Relaxed point defects in MgAu2S2 (P41212)

Each is one defect in a periodic cell, named by the atoms that it adds and removes. Nearby atoms may have rearranged, and its site needn't be the most stable one. Unless it was free, the lattice is the bulk crystal's, which may come from another functional.

P in place of one S atom (Au24Mg12PS23, charge +1), relaxed in r2SCAN:
60
Lattice="-7.2366 7.2366 0 -7.2366 0 -8.8215 -7.2366 -7.2366 8.8215" pbc="T T T"
Au -8.955 0.116 -7.644
Mg -13.065 5.843 -6.592
S -15.506 5.513 -6.4
Au -7.358 1.823 -5.947
Au -11.006 1.724 -5.337
S -11.95 -1.851 -4.609
S -11.94 5.352 -4.477
Mg -9.557 -2.371 -4.395
Mg -9.539 4.803 -4.373
S -16.552 2.421 -4.266
S -9.048 2.402 -4.282
Au -12.711 3.501 -3.322
Au -12.461 -0.09 -3.187
Au -5.304 -0.118 -3.086
S -16.072 -1.231 -2.503
S -8.776 -1.181 -2.398
S -8.77 6.033 -2.369
Mg -15.681 1.208 -2.317
Mg -8.528 1.254 -2.171
S -13.287 1.704 -1.982
S -6.097 1.696 -1.879
Au -14.208 -1.876 -1.277
Au -6.941 -1.919 -1.174
Au -6.907 5.293 -1.174
Au -17.781 -1.781 -1.029
Au -10.58 -1.634 -1.006
Au -10.543 5.562 -0.933
S -16.899 1.89 -0.291
Mg -12.054 -4.703 -0.239
S -2.355 1.844 -0.243
S -9.738 1.942 -0.14
Mg -4.771 2.265 0.104
Mg -12.168 2.37 0.108
S -12.452 -2.322 0.182
S -5.124 4.684 0.196
S -5.168 -2.411 0.254
Au -8.893 -3.514 0.911
Au -16.078 -3.578 0.979
Au -8.882 3.761 1.02
Au -16.448 0.054 1.068
Au -9.185 0.128 1.203
P -12.775 -6.186 1.662
S -13.072 1.229 2.093
S -5.579 1.194 2.121
Mg -13.267 -1.222 2.22
Mg -6.003 -1.223 2.228
S -15.672 -1.739 2.342
S -8.415 -1.74 2.349
Au -15.097 1.849 3.109
Au -7.502 1.919 3.201
Au -11.252 1.729 3.455
Au -12.013 -5.262 3.655
Mg -9.667 -2.423 4.343
S -12.095 -1.902 4.299
S -9.727 -4.911 4.419
Au -5.57 -3.662 5.362
Au -12.608 -0.052 5.589
Au -12.822 -3.654 5.665
Mg -8.598 -5.979 6.368
S -6.212 -5.44 6.682

P in place of one S atom (Au24Mg12PS23, atomic moments summing to 0.6 μB), relaxed in r2SCAN:
60
Lattice="-7.2366 7.2366 0 -7.2366 0 -8.8215 -7.2366 -7.2366 8.8215" pbc="T T T"
Au -9.201 0.132 -7.629
Mg -13.305 5.913 -6.762
S -15.707 5.515 -6.448
Au -7.589 2.038 -5.633
Au -11.169 1.697 -5.393
S -12.071 5.275 -4.718
S -12.058 -1.961 -4.607
Mg -9.644 -2.386 -4.407
Mg -9.656 4.923 -4.395
S -16.48 2.435 -4.213
S -9.383 2.507 -4.153
Au -12.827 3.48 -3.461
Au -5.319 -0.13 -3.387
Au -12.548 -0.152 -3.239
S -16.045 -1.169 -2.387
S -8.848 -1.156 -2.447
S -8.835 6.117 -2.424
Mg -8.488 1.267 -2.257
Mg -15.694 1.252 -2.221
S -6.058 1.661 -2.1
S -13.287 1.694 -2.043
Au -6.972 -1.905 -1.297
Au -6.987 5.284 -1.282
Au -14.192 -1.933 -1.209
Au -17.827 -1.726 -1.007
Au -10.586 -1.697 -0.998
Au -10.601 5.574 -1.021
S -16.866 1.927 -0.18
S -9.696 1.895 -0.218
S -2.435 1.941 -0.186
Mg -4.862 2.295 -0.048
Mg -12.097 2.378 -0.011
Mg -12.019 -4.883 0.126
S -5.224 -2.428 0.144
S -5.223 4.714 0.121
S -12.425 -2.45 0.21
Au -16.155 -3.471 1.037
Au -8.898 -3.483 1.036
Au -8.974 3.727 0.993
Au -16.373 0.135 1.205
Au -9.182 0.122 1.189
S -12.855 1.185 1.994
S -5.655 1.151 1.969
P -12.965 -6.064 2.242
Mg -5.989 -1.273 2.169
Mg -13.211 -1.243 2.191
S -15.624 -1.683 2.422
S -8.399 -1.684 2.409
Au -14.68 1.944 3.212
Au -7.491 1.918 3.174
Au -11.126 -5.449 3.434
Au -11.091 1.679 3.422
S -12.004 -1.894 4.225
Mg -9.594 -2.359 4.444
S -9.19 -4.762 4.643
Au -12.783 -3.743 5.385
Au -5.532 -3.788 5.456
Au -12.492 -0.124 5.641
Mg -8.407 -5.942 6.634
S -5.991 -5.557 6.892
